Relaxed point defects in SiC (P63mc)

Each is one defect in a periodic cell, named by the atoms that it adds and removes. Nearby atoms may have rearranged, and its site needn't be the most stable one. Unless it was free, the lattice is the bulk crystal's, which may come from another functional.

B in place of one C atom (BC113Si114, atomic moments summing to 0.6 μB), loosely relaxed in r2SCAN:
228
Lattice="10.7747 7.9982 0 -1.5392 13.3303 0 3.0785 0 15.1058" pbc="T T T"
C 1.531 4.444 0.63
C 4.617 4.441 0.628
C 0.001 7.111 0.627
C 3.079 7.104 0.629
C 6.16 7.113 0.628
C 9.235 7.106 0.631
C 1.544 9.764 0.629
C 4.609 9.773 0.631
C 7.668 9.78 0.632
C 0.026 12.408 0.627
C 3.083 12.438 0.628
C 6.153 12.446 0.628
C 9.21 12.481 0.627
C 1.553 15.099 0.63
C 4.622 15.109 0.629
C 7.69 15.12 0.629
C 6.154 17.778 0.63
C 9.238 17.773 0.628
B -0.041 1.771 0.653
Si 1.533 4.439 2.525
Si 4.616 4.441 2.518
Si -0.001 7.11 2.516
Si 3.079 7.107 2.519
Si 6.158 7.11 2.517
Si 9.24 7.116 2.521
Si 1.542 9.773 2.517
Si 4.619 9.772 2.518
Si 7.7 9.776 2.518
Si 0.003 12.443 2.519
Si 3.082 12.439 2.516
Si 6.158 12.44 2.516
Si 9.235 12.443 2.517
Si 1.536 15.104 2.523
Si 4.617 15.106 2.518
Si 7.695 15.11 2.517
Si 6.156 17.776 2.519
Si 9.235 17.776 2.517
Si 10.777 9.777 2.573
C 3.076 3.553 3.145
C 1.539 6.221 3.144
C 4.618 6.218 3.144
C 7.696 6.221 3.144
C 0 8.888 3.142
C 3.079 8.884 3.144
C 6.157 8.885 3.146
C 4.62 11.55 3.143
C 1.543 11.55 3.144
C 7.697 11.554 3.144
C 3.08 14.216 3.144
C 6.157 14.218 3.143
C 9.235 14.224 3.144
C 4.616 16.884 3.143
C 7.695 16.887 3.143
C 9.238 19.552 3.144
C 1.555 0.879 3.176
C 9.218 8.879 3.179
C 10.772 11.573 3.177
Si 1.546 0.883 5.044
Si 3.077 3.553 5.034
Si 1.537 6.221 5.034
Si 4.617 6.219 5.033
Si 7.694 6.221 5.033
Si 0 8.887 5.031
Si 3.079 8.884 5.031
Si 6.156 8.884 5.034
Si 9.228 8.883 5.049
Si 1.542 11.551 5.031
Si 4.619 11.55 5.031
Si 7.696 11.552 5.032
Si 10.772 11.561 5.046
Si 3.079 14.215 5.033
Si 6.157 14.218 5.031
Si 9.235 14.221 5.032
Si 4.617 16.883 5.031
Si 7.695 16.886 5.031
Si 9.235 19.551 5.033
C 1.539 2.665 5.661
C 4.617 2.663 5.657
C 3.077 5.331 5.657
C 6.156 5.329 5.657
C 1.539 7.999 5.656
C 4.616 7.996 5.658
C 7.689 7.993 5.668
C 10.774 7.995 5.663
C 0.001 10.663 5.656
C 3.08 10.66 5.656
C 6.157 10.661 5.657
C 9.232 10.664 5.665
C 1.544 13.324 5.665
C 4.619 13.328 5.656
C 7.696 13.33 5.656
C 10.773 13.337 5.666
C 6.156 15.995 5.656
C 9.234 15.998 5.656
C 7.694 18.662 5.657
Si 1.54 7.998 7.549
Si 3.081 10.663 7.549
Si 6.159 10.664 7.55
Si 4.62 13.33 7.549
Si 7.698 13.33 7.549
Si 6.158 15.997 7.549
Si 9.236 15.998 7.549
Si 7.697 18.664 7.55
Si 10.775 18.663 7.549
Si 1.54 2.667 7.551
Si 4.618 2.665 7.55
Si 3.078 5.332 7.551
Si 6.158 5.332 7.551
Si 4.618 7.998 7.55
Si 7.694 7.997 7.555
Si 10.775 7.997 7.552
Si 9.234 10.665 7.553
Si 1.543 13.328 7.551
Si 10.775 13.334 7.553
C 3.079 3.554 8.182
C 6.157 3.554 8.181
C 1.54 6.223 8.182
C 4.618 6.221 8.181
C 7.697 6.22 8.184
C 3.079 8.887 8.181
C 6.156 8.887 8.183
C 9.234 8.887 8.183
C 12.315 8.887 8.182
C 1.541 11.552 8.18
C 4.62 11.552 8.179
C 7.696 11.554 8.183
C 10.775 11.555 8.182
C 3.08 14.219 8.182
C 6.159 14.219 8.179
C 9.236 14.221 8.182
C 7.696 16.886 8.181
C 10.775 16.886 8.181
C 9.236 19.551 8.182
Si 3.077 3.555 10.067
Si 6.158 3.555 10.067
Si 1.54 6.223 10.066
Si 4.618 6.222 10.066
Si 7.697 6.221 10.069
Si 3.079 8.887 10.068
Si 6.157 8.887 10.068
Si 9.234 8.888 10.068
Si 12.313 8.887 10.067
Si 1.54 11.551 10.064
Si 4.62 11.552 10.064
Si 7.697 11.554 10.069
Si 10.773 11.555 10.066
Si 3.079 14.22 10.067
Si 6.16 14.219 10.065
Si 9.236 14.22 10.068
Si 7.697 16.885 10.068
Si 10.775 16.886 10.067
Si 9.236 19.551 10.066
C 3.078 1.777 10.698
C 4.617 4.445 10.692
C 7.697 4.444 10.696
C 3.079 7.11 10.695
C 6.157 7.11 10.696
C 9.236 7.11 10.695
C 1.54 9.776 10.696
C 4.618 9.776 10.694
C 7.695 9.776 10.696
C 10.772 9.776 10.692
C 3.083 12.439 10.685
C 6.158 12.442 10.693
C 9.235 12.444 10.696
C 12.312 12.447 10.688
C 4.621 15.106 10.691
C 7.697 15.109 10.696
C 10.775 15.11 10.694
C 9.236 17.775 10.695
C 10.774 20.438 10.69
Si 3.069 1.778 12.591
Si 7.697 4.445 12.581
Si 4.617 4.451 12.575
Si 3.079 7.111 12.582
Si 6.157 7.113 12.582
Si 9.238 7.113 12.583
Si 1.541 9.775 12.582
Si 4.618 9.776 12.581
Si 7.695 9.777 12.583
Si 10.769 9.782 12.577
Si 3.084 12.436 12.568
Si 6.158 12.441 12.58
Si 9.233 12.444 12.583
Si 12.306 12.448 12.572
Si 4.626 15.105 12.573
Si 7.699 15.108 12.582
Si 10.775 15.111 12.581
Si 9.235 17.775 12.581
Si 10.776 20.438 12.575
C 4.633 2.673 13.187
C 3.076 5.333 13.205
C 6.159 5.334 13.21
C 9.236 5.335 13.21
C 4.62 7.999 13.21
C 7.698 8 13.21
C 10.779 8.003 13.205
C 3.082 10.662 13.208
C 6.156 10.665 13.209
C 9.23 10.668 13.209
C 12.296 10.683 13.183
C 1.548 13.311 13.18
C 4.619 13.33 13.203
C 7.694 13.333 13.21
C 10.77 13.338 13.208
C 6.161 15.998 13.21
C 9.236 16 13.21
C 12.315 15.997 13.21
C 10.776 18.661 13.208
Si 4.666 2.674 15.064
Si 3.067 5.335 15.099
Si 6.162 5.332 15.1
Si 9.238 5.338 15.103
Si 4.621 7.994 15.103
Si 7.7 7.999 15.103
Si 10.784 8.009 15.1
Si 3.09 10.65 15.102
Si 6.154 10.66 15.103
Si 9.224 10.668 15.102
Si 12.279 10.71 15.079
Si 1.581 13.285 15.07
Si 4.625 13.32 15.098
Si 7.696 13.33 15.103
Si 10.764 13.349 15.103
Si 6.169 15.996 15.101
Si 9.238 16.003 15.103
Si 12.312 15.997 15.103
Si 10.778 18.66 15.1

Al in place of one Si atom (AlC114Si113, charge -1), relaxed in r2SCAN:
228
Lattice="10.7747 7.9982 0 -1.5392 13.3303 0 3.0785 0 15.1058" pbc="T T T"
Si 1.526 2.674 0.004
Si -0.001 5.337 -0.001
Si 7.697 7.984 0.004
Si 0.012 10.673 0.004
Si 3.082 10.663 -0.001
Si 9.248 10.671 0.004
Si 1.538 13.317 0.004
Si 4.622 13.325 -0.001
Si 7.699 13.338 -0.001
Si 6.149 15.997 -0.001
Si 7.684 18.671 0.004
C 4.615 4.441 0.627
C 1.547 4.461 0.627
C -0.001 7.115 0.627
C 3.079 7.11 0.627
C 6.139 7.109 0.626
C 1.55 9.761 0.626
C 4.622 9.775 0.627
C 7.698 9.774 0.625
C 3.096 12.44 0.626
C 6.165 12.443 0.626
C 9.229 12.458 0.627
C 1.538 15.108 0.625
C 4.615 15.101 0.626
C 7.691 15.114 0.626
C 6.147 17.761 0.627
C 9.236 17.776 0.625
C 0 1.863 0.655
C 9.162 7.067 0.655
C 0.074 12.4 0.654
Si 1.536 4.447 2.513
Si 4.613 4.441 2.513
Si -0.001 7.115 2.513
Si 3.078 7.109 2.513
Si 6.155 7.105 2.512
Si 9.225 7.103 2.503
Si 1.544 9.776 2.513
Si 4.623 9.773 2.513
Si 7.702 9.773 2.509
Si 10.774 9.788 2.503
Si 0.01 12.436 2.502
Si 3.081 12.438 2.512
Si 6.161 12.441 2.513
Si 9.237 12.446 2.513
Si 1.533 15.105 2.508
Si 4.615 15.105 2.513
Si 7.695 15.112 2.513
Si 6.152 17.774 2.513
Si 9.235 17.78 2.509
C 1.538 0.889 3.139
C 3.075 3.554 3.142
C 1.538 6.226 3.144
C 4.615 6.218 3.144
C 0.001 8.89 3.142
C 3.083 8.885 3.144
C 6.16 8.884 3.142
C 9.236 8.887 3.141
C 4.623 11.551 3.142
C 7.699 11.553 3.142
C 3.078 14.218 3.14
C 6.158 14.219 3.141
C 9.235 14.225 3.144
C 4.614 16.882 3.143
C 7.695 16.887 3.142
C 9.236 19.552 3.14
C 7.686 6.215 3.156
C 1.549 11.548 3.154
C 10.774 11.564 3.156
Si 1.537 0.888 5.019
Si 3.076 3.554 5.027
Si 1.537 6.222 5.029
Si 4.616 6.219 5.029
Si 7.691 6.217 5.03
Si 0.001 8.889 5.027
Si 3.08 8.886 5.029
Si 6.158 8.885 5.028
Si 9.236 8.885 5.021
Si 1.544 11.55 5.028
Si 4.62 11.551 5.028
Si 7.698 11.552 5.027
Si 10.773 11.558 5.03
Si 3.077 14.217 5.025
Si 6.156 14.219 5.028
Si 9.235 14.221 5.03
Si 4.615 16.884 5.029
Si 7.695 16.887 5.027
Si 9.235 19.552 5.021
C 1.537 2.666 5.653
C 4.616 2.664 5.653
C 3.076 5.332 5.655
C 6.153 5.329 5.661
C 1.54 7.999 5.657
C 4.619 7.996 5.657
C 7.696 7.996 5.656
C 10.774 7.998 5.653
C 0.001 10.665 5.653
C 3.082 10.661 5.658
C 6.159 10.663 5.654
C 9.236 10.664 5.656
C 1.538 13.329 5.651
C 4.618 13.329 5.653
C 7.696 13.331 5.656
C 10.773 13.334 5.661
C 6.156 15.996 5.656
C 9.235 15.998 5.656
C 7.694 18.662 5.654
Si 1.541 2.667 7.544
Si 4.619 2.667 7.547
Si 3.079 5.333 7.547
Si 7.698 8 7.548
Si 10.775 7.999 7.543
Si 3.082 10.663 7.548
Si 6.159 10.665 7.546
Si 9.236 10.665 7.547
Si 1.54 13.332 7.543
Si 4.619 13.33 7.547
Si 7.697 13.332 7.549
Si 6.159 15.998 7.55
Si 9.237 15.998 7.549
Si 7.698 18.664 7.544
Si 10.775 18.663 7.544
Si 6.157 5.332 7.551
Si 1.541 7.998 7.55
Si 4.62 7.998 7.551
Si 10.775 13.333 7.551
C 3.079 3.558 8.175
C 6.158 3.555 8.182
C 1.54 6.221 8.183
C 4.618 6.221 8.183
C 7.698 6.221 8.18
C 3.08 8.887 8.182
C 6.158 8.888 8.182
C 9.236 8.888 8.181
C 12.314 8.888 8.175
C 1.541 11.553 8.173
C 4.622 11.552 8.176
C 7.697 11.554 8.181
C 10.776 11.554 8.179
C 3.079 14.22 8.175
C 6.157 14.22 8.181
C 9.236 14.221 8.183
C 7.698 16.887 8.181
C 10.776 16.887 8.181
C 9.234 19.551 8.175
Si 3.08 3.555 10.063
Si 6.159 3.555 10.071
Si 1.54 6.22 10.071
Si 4.618 6.221 10.071
Si 7.698 6.222 10.069
Si 3.079 8.887 10.072
Si 6.157 8.888 10.07
Si 9.237 8.888 10.07
Si 12.315 8.887 10.064
Si 1.54 11.555 10.064
Si 4.619 11.554 10.064
Si 7.696 11.555 10.07
Si 10.776 11.553 10.069
Si 3.079 14.219 10.065
Si 6.157 14.22 10.071
Si 9.236 14.22 10.071
Si 7.699 16.886 10.07
Si 10.777 16.887 10.07
Si 9.237 19.553 10.062
C 3.079 1.787 10.678
C 4.618 4.444 10.694
C 7.698 4.445 10.695
C 3.079 7.109 10.697
C 6.158 7.11 10.694
C 9.236 7.11 10.693
C 1.54 9.777 10.696
C 4.619 9.777 10.693
C 7.696 9.778 10.696
C 10.775 9.776 10.696
C 3.086 12.438 10.678
C 6.157 12.442 10.694
C 9.236 12.443 10.696
C 12.315 12.442 10.693
C 4.618 15.108 10.696
C 7.697 15.109 10.696
C 10.776 15.109 10.696
C 9.236 17.776 10.693
C 10.768 20.436 10.679
Si 3.08 1.766 12.575
Si 4.618 4.441 12.586
Si 7.699 4.446 12.586
Si 3.08 7.11 12.587
Si 6.158 7.111 12.584
Si 9.241 7.113 12.585
Si 1.541 9.781 12.59
Si 4.615 9.78 12.586
Si 7.697 9.777 12.586
Si 10.779 9.775 12.59
Si 3.069 12.45 12.575
Si 6.154 12.445 12.586
Si 9.237 12.443 12.585
Si 12.316 12.438 12.586
Si 4.616 15.108 12.591
Si 7.698 15.109 12.586
Si 10.776 15.109 12.586
Si 9.241 17.778 12.585
Si 10.787 20.447 12.575
C 1.54 13.332 13.118
C 4.618 2.669 13.208
C 3.08 5.333 13.208
C 6.159 5.335 13.208
C 9.237 5.334 13.208
C 4.619 7.999 13.209
C 7.696 8 13.208
C 10.775 7.998 13.207
C 3.081 10.667 13.207
C 6.158 10.666 13.208
C 9.235 10.667 13.208
C 12.316 10.666 13.207
C 4.619 13.331 13.208
C 7.698 13.332 13.209
C 10.776 13.332 13.209
C 6.16 15.999 13.209
C 9.237 15.998 13.209
C 12.315 15.996 13.209
C 10.775 18.664 13.207
Al 3.078 0.001 15.1
Si 6.158 5.337 15.104
Si 9.232 5.331 15.104
Si 4.62 7.996 15.104
Si 7.693 7.997 15.104
Si 9.243 10.663 15.104
Si 6.152 15.992 15.104
Si 12.311 16.004 15.104

Sb in place of one Si atom (C114SbSi113, charge +1), relaxed in r2SCAN:
228
Lattice="10.7747 7.9982 0 -1.5392 13.3303 0 3.0785 0 15.1058" pbc="T T T"
Si 1.551 2.668 0.003
Si 0.007 5.341 0.003
Si 3.081 5.335 -0.001
Si 6.154 5.324 0.003
Si 1.541 8.002 -0.001
Si 4.616 7.999 0.005
Si 7.697 7.964 0.046
Si -0.002 10.664 -0.001
Si 3.068 10.667 0.003
Si 6.126 10.684 0.046
Si 9.267 10.683 0.046
Si -1.536 13.33 0.005
Si 1.538 13.332 0
Si 4.613 13.341 0.003
Si 7.697 13.334 0.005
Si 3.08 15.998 0
Si 6.159 15.996 -0.001
Si 9.239 15.995 -0.001
Si 7.701 18.653 0.002
C 0.014 1.775 0.642
C 1.542 4.445 0.628
C 4.616 4.443 0.631
C 0.004 7.113 0.631
C 3.079 7.112 0.629
C 6.149 7.102 0.643
C 9.245 7.1 0.642
C 1.536 9.777 0.631
C 4.606 9.774 0.642
C 7.696 9.777 0.604
C 0 12.441 0.629
C 3.078 12.444 0.629
C 6.154 12.456 0.643
C 9.24 12.455 0.642
C 1.544 15.107 0.631
C 4.619 15.112 0.631
C 7.698 15.108 0.63
C 6.158 17.772 0.629
C 9.238 17.77 0.631
Si 1.542 4.445 2.517
Si 4.619 4.444 2.519
Si 0.002 7.112 2.519
Si 3.078 7.11 2.519
Si 6.153 7.106 2.528
Si 9.242 7.104 2.527
Si 1.539 9.775 2.519
Si 4.61 9.775 2.528
Si 7.697 9.777 2.517
Si 10.784 9.774 2.527
Si 0.004 12.439 2.518
Si 3.08 12.443 2.518
Si 6.155 12.451 2.529
Si 9.238 12.45 2.527
Si 1.544 15.108 2.518
Si 4.62 15.112 2.519
Si 7.697 15.112 2.519
Si 6.158 17.774 2.518
Si 9.238 17.772 2.519
C 1.546 0.886 3.144
C 3.081 3.556 3.141
C 1.54 6.221 3.142
C 4.615 6.22 3.147
C 7.697 6.221 3.144
C 0.002 8.887 3.146
C 3.076 8.885 3.148
C 6.157 8.889 3.139
C 9.237 8.887 3.137
C 1.543 11.552 3.142
C 4.619 11.554 3.146
C 7.697 11.555 3.139
C 10.777 11.554 3.142
C 3.083 14.22 3.142
C 6.159 14.225 3.148
C 9.236 14.225 3.146
C 4.62 16.888 3.144
C 7.698 16.887 3.144
C 9.241 19.548 3.145
Si 1.546 0.888 5.028
Si 3.083 3.557 5.028
Si 1.543 6.223 5.029
Si 4.619 6.222 5.034
Si 7.698 6.219 5.03
Si 0.003 8.887 5.033
Si 3.079 8.887 5.034
Si 6.157 8.89 5.029
Si 9.236 8.887 5.026
Si 1.543 11.551 5.029
Si 4.618 11.556 5.033
Si 7.696 11.555 5.029
Si 10.779 11.557 5.027
Si 3.084 14.221 5.028
Si 6.159 14.224 5.034
Si 9.236 14.224 5.031
Si 4.62 16.888 5.032
Si 7.699 16.887 5.032
Si 9.24 19.549 5.031
C 1.544 2.667 5.647
C 7.695 7.998 5.645
C 10.778 7.999 5.645
C 9.237 10.666 5.645
C 1.547 13.328 5.647
C 10.777 13.336 5.648
C 4.621 2.668 5.654
C 3.08 5.333 5.656
C 6.159 5.334 5.656
C 1.541 7.998 5.657
C 4.62 8 5.655
C 0.004 10.665 5.656
C 3.081 10.664 5.657
C 6.159 10.667 5.654
C 4.621 13.333 5.656
C 7.699 13.332 5.654
C 6.16 16 5.657
C 9.237 15.999 5.657
C 7.699 18.665 5.655
Si 1.547 2.669 7.533
Si 4.622 2.667 7.546
Si 3.082 5.334 7.547
Si 6.158 5.332 7.548
Si 1.542 8 7.549
Si 4.619 7.999 7.547
Si 7.688 7.994 7.532
Si 10.777 7.993 7.532
Si 3.081 10.664 7.548
Si 6.157 10.666 7.546
Si 9.233 10.668 7.532
Si 1.552 13.325 7.533
Si 4.622 13.332 7.548
Si 7.698 13.333 7.546
Si 10.777 13.343 7.533
Si 6.159 15.998 7.549
Si 9.236 15.999 7.548
Si 7.698 18.662 7.547
Si 10.777 18.661 7.548
C 9.227 8.882 8.149
C 12.326 8.882 8.15
C 10.777 11.565 8.149
C 3.08 3.555 8.179
C 6.159 3.556 8.18
C 1.542 6.222 8.179
C 4.621 6.222 8.18
C 7.698 6.222 8.177
C 3.08 8.888 8.179
C 6.158 8.889 8.177
C 1.541 11.553 8.178
C 4.619 11.555 8.18
C 7.699 11.553 8.177
C 3.081 14.22 8.178
C 6.16 14.22 8.18
C 9.237 14.221 8.178
C 7.698 16.887 8.18
C 10.776 16.885 8.181
C 9.238 19.553 8.179
Si 9.203 8.868 10.015
Si 12.35 8.868 10.016
Si 10.776 11.593 10.016
Si 3.086 3.558 10.063
Si 6.16 3.555 10.065
Si 1.543 6.229 10.063
Si 4.62 6.222 10.066
Si 7.692 6.217 10.062
Si 3.08 8.888 10.064
Si 6.151 8.886 10.062
Si 1.546 11.548 10.063
Si 4.618 11.554 10.065
Si 7.692 11.557 10.062
Si 3.088 14.218 10.063
Si 6.159 14.221 10.065
Si 9.236 14.227 10.063
Si 7.697 16.885 10.065
Si 10.776 16.885 10.066
Si 9.237 19.546 10.063
C 10.776 9.776 10.513
C 3.08 1.778 10.694
C 4.621 4.445 10.695
C 7.697 4.443 10.694
C 3.082 7.112 10.694
C 6.159 7.112 10.694
C 9.237 7.111 10.693
C 1.541 9.774 10.694
C 4.617 9.778 10.694
C 7.697 9.776 10.693
C 3.079 12.443 10.695
C 6.157 12.443 10.695
C 9.237 12.442 10.692
C 12.316 12.442 10.693
C 4.621 15.109 10.695
C 7.697 15.11 10.695
C 10.777 15.107 10.694
C 9.236 17.774 10.695
C 10.776 20.441 10.693
Si 3.137 1.775 12.58
Si 4.627 4.449 12.582
Si 7.689 4.434 12.582
Si 3.088 7.12 12.582
Si 6.154 7.11 12.583
Si 9.204 7.061 12.58
Si 1.545 9.763 12.582
Si 4.604 9.778 12.582
Si 7.638 9.773 12.579
Sb 10.774 9.775 12.58
Si 3.082 12.439 12.583
Si 6.149 12.447 12.582
Si 9.21 12.495 12.579
Si 12.341 12.494 12.579
Si 4.631 15.106 12.582
Si 7.693 15.12 12.582
Si 10.778 15.112 12.582
Si 9.236 17.764 12.582
Si 10.808 20.391 12.579
C 4.644 2.671 13.212
C 6.161 5.336 13.21
C 9.226 5.307 13.212
C 3.096 5.352 13.212
C 4.622 8.005 13.21
C 7.7 8.001 13.212
C 3.071 10.665 13.21
C 6.13 10.67 13.212
C 1.537 13.333 13.212
C 4.614 13.331 13.211
C 10.776 13.328 13.212
C 7.68 13.352 13.212
C 6.157 15.996 13.211
C 9.237 15.993 13.21
C 12.319 15.99 13.21
C 10.784 18.638 13.211
C 10.776 7.833 13.265
C 9.093 10.748 13.264
C 12.455 10.746 13.264

Sc in place of one Si atom (C54ScSi53, charge +1), relaxed in r2SCAN:
108
Lattice="9.2355 0 0 4.6177 7.9982 0 0 0 15.1058" pbc="T T T"
Si 1.608 2.701 0.049
Si 4.617 2.661 0.014
Si 7.629 2.692 0.023
Si 6.146 5.33 0
Si 9.223 5.324 0.008
Si 12.312 5.336 0.008
Si 4.609 7.94 -0.001
Si 7.689 7.983 0.005
Si 10.761 7.984 0
C 9.236 1.783 0.543
C 4.611 4.439 0.627
C 7.685 4.451 0.642
C 10.771 4.464 0.65
C 6.155 7.102 0.638
C 9.228 7.1 0.628
C 12.296 7.107 0.644
C 3.097 1.755 0.655
C 6.138 1.756 0.651
Si 3.082 1.771 2.54
Si 6.15 1.772 2.534
Si 9.237 1.782 2.502
Si 4.615 4.442 2.523
Si 7.69 4.447 2.529
Si 10.773 4.449 2.537
Si 6.155 7.105 2.524
Si 9.231 7.105 2.523
Si 12.309 7.107 2.527
C 1.535 0.89 3.13
C 7.702 0.892 3.128
C 3.079 3.555 3.142
C 6.155 3.553 3.141
C 9.234 3.554 3.132
C 4.616 6.22 3.139
C 7.693 6.221 3.144
C 10.772 6.225 3.147
C 4.619 0.882 3.151
Si 1.537 0.891 5.029
Si 4.619 0.887 5.035
Si 7.702 0.892 5.028
Si 3.08 3.555 5.033
Si 6.156 3.556 5.033
Si 9.235 3.555 5.03
Si 4.617 6.221 5.032
Si 7.695 6.221 5.031
Si 10.775 6.224 5.032
C 0.004 0.003 5.645
C 3.08 0.002 5.643
C 6.163 0.004 5.644
C 1.542 2.67 5.645
C 7.699 2.669 5.645
C 9.238 5.337 5.642
C 4.621 2.668 5.651
C 3.081 5.334 5.65
C 6.158 5.334 5.65
Si 9.233 -0.001 7.539
Si 4.615 2.663 7.541
Si 7.695 2.664 7.538
Si 10.77 2.664 7.537
Si 6.153 5.329 7.543
Si 9.232 5.333 7.533
Si 12.311 5.33 7.541
Si 7.692 7.993 7.534
Si 10.775 7.997 7.534
C 1.542 0.881 8.156
C 4.613 0.879 8.162
C 7.687 0.882 8.16
C 3.073 3.549 8.171
C 6.151 3.549 8.173
C 9.23 3.562 8.154
C 4.611 6.217 8.173
C 7.69 6.216 8.168
C 10.768 6.219 8.165
Si 1.516 0.884 10.042
Si 4.611 0.868 10.037
Si 7.706 0.889 10.049
Si 9.224 3.537 10.038
Si 7.681 6.212 10.049
Si 10.764 6.219 10.042
Si 3.073 3.546 10.05
Si 6.144 3.543 10.054
Si 4.606 6.215 10.056
C 9.23 1.776 10.601
C 3.075 1.76 10.67
C 6.139 1.757 10.677
C 4.604 4.432 10.691
C 7.681 4.431 10.681
C 10.764 4.438 10.672
C 6.142 7.101 10.684
C 9.219 7.092 10.686
C 12.296 7.101 10.683
Si 3.12 1.721 12.527
Si 6.112 1.717 12.544
Si 10.778 4.486 12.533
Si 4.606 4.441 12.568
Si 7.645 4.449 12.552
Si 6.128 7.089 12.562
Si 9.212 7.079 12.568
Si 12.279 7.103 12.559
Sc 9.271 1.861 12.773
C 4.609 2.666 13.227
C 6.138 5.331 13.21
C 9.215 5.288 13.21
C 12.31 5.329 13.219
C 7.674 7.978 13.209
C 10.737 7.964 13.206
C 7.409 2.749 13.284
C 1.876 2.827 13.3
C 4.57 7.798 13.266

Sc in place of one Si atom (C54ScSi53, atomic moments summing to 0.7 μB), relaxed in r2SCAN:
108
Lattice="9.2355 0 0 4.6177 7.9982 0 0 0 15.1058" pbc="T T T"
Si 1.589 2.692 0.049
Si 4.621 2.659 0.004
Si 7.645 2.684 0.009
Si 9.227 5.326 0.004
Si 12.312 5.337 0.001
Si 4.61 7.947 -0.001
Si 7.689 7.99 0.003
Si 10.768 7.992 0
C 6.147 1.764 0.649
C 9.238 1.78 0.567
C 4.617 4.442 0.624
C 7.692 4.45 0.642
C 10.774 4.462 0.65
C 6.161 7.103 0.641
C 9.232 7.105 0.628
C 12.301 7.107 0.646
C 3.096 1.764 0.652
Si 3.087 1.774 2.531
Si 6.154 1.775 2.526
Si 9.24 1.781 2.497
Si 4.619 4.444 2.516
Si 7.696 4.449 2.522
Si 10.776 4.452 2.53
Si 6.161 7.107 2.52
Si 9.235 7.109 2.519
Si 12.311 7.109 2.523
C 1.541 0.893 3.134
C 7.705 0.895 3.132
C 3.083 3.558 3.143
C 6.16 3.557 3.142
C 9.239 3.556 3.135
C 4.621 6.223 3.141
C 7.7 6.224 3.147
C 10.776 6.227 3.15
C 4.623 0.887 3.151
Si 1.544 0.894 5.027
Si 4.624 0.891 5.033
Si 7.705 0.895 5.025
Si 3.086 3.56 5.031
Si 6.161 3.56 5.031
Si 9.24 3.559 5.027
Si 4.623 6.224 5.03
Si 7.702 6.225 5.03
Si 10.779 6.227 5.032
C 0.009 0.006 5.647
C 3.087 0.006 5.646
C 6.167 0.008 5.647
C 1.548 2.674 5.645
C 7.704 2.674 5.646
C 9.244 5.341 5.645
C 4.626 2.672 5.655
C 3.086 5.339 5.654
C 6.165 5.339 5.654
Si 0.004 0.004 7.54
Si 3.083 0.001 7.536
Si 6.161 0.003 7.537
Si 1.541 2.669 7.538
Si 4.622 2.668 7.547
Si 7.7 2.669 7.54
Si 3.082 5.336 7.547
Si 6.16 5.335 7.548
Si 9.238 5.338 7.536
C 1.551 0.884 8.152
C 4.619 0.886 8.17
C 7.689 0.885 8.156
C 3.079 3.555 8.176
C 6.158 3.554 8.177
C 9.236 3.569 8.151
C 4.618 6.222 8.177
C 7.698 6.222 8.172
C 10.774 6.224 8.171
Si 1.525 0.888 10.041
Si 7.706 0.892 10.048
Si 9.229 3.542 10.039
Si 4.618 0.881 10.054
Si 6.154 3.549 10.066
Si 3.078 3.552 10.062
Si 4.613 6.221 10.066
Si 7.689 6.217 10.06
Si 10.772 6.223 10.057
C 9.234 1.776 10.559
C 3.075 1.768 10.68
C 6.15 1.766 10.686
C 4.612 4.439 10.694
C 7.691 4.437 10.687
C 10.767 4.44 10.681
C 6.15 7.107 10.688
C 9.227 7.102 10.69
C 12.305 7.107 10.688
Si 3.121 1.747 12.555
Si 6.132 1.756 12.572
Si 4.616 4.443 12.582
Si 7.66 4.445 12.574
Si 10.782 4.488 12.557
Si 6.136 7.085 12.578
Si 9.222 7.095 12.579
Si 12.299 7.099 12.578
Sc 9.28 1.825 12.714
C 4.611 2.661 13.215
C 6.152 5.332 13.205
C 9.22 5.308 13.209
C 12.308 5.33 13.213
C 7.679 7.985 13.209
C 10.753 7.98 13.208
C 1.825 2.818 13.31
C 7.475 2.75 13.281
C 4.59 7.794 13.275
Si 6.154 5.331 15.098
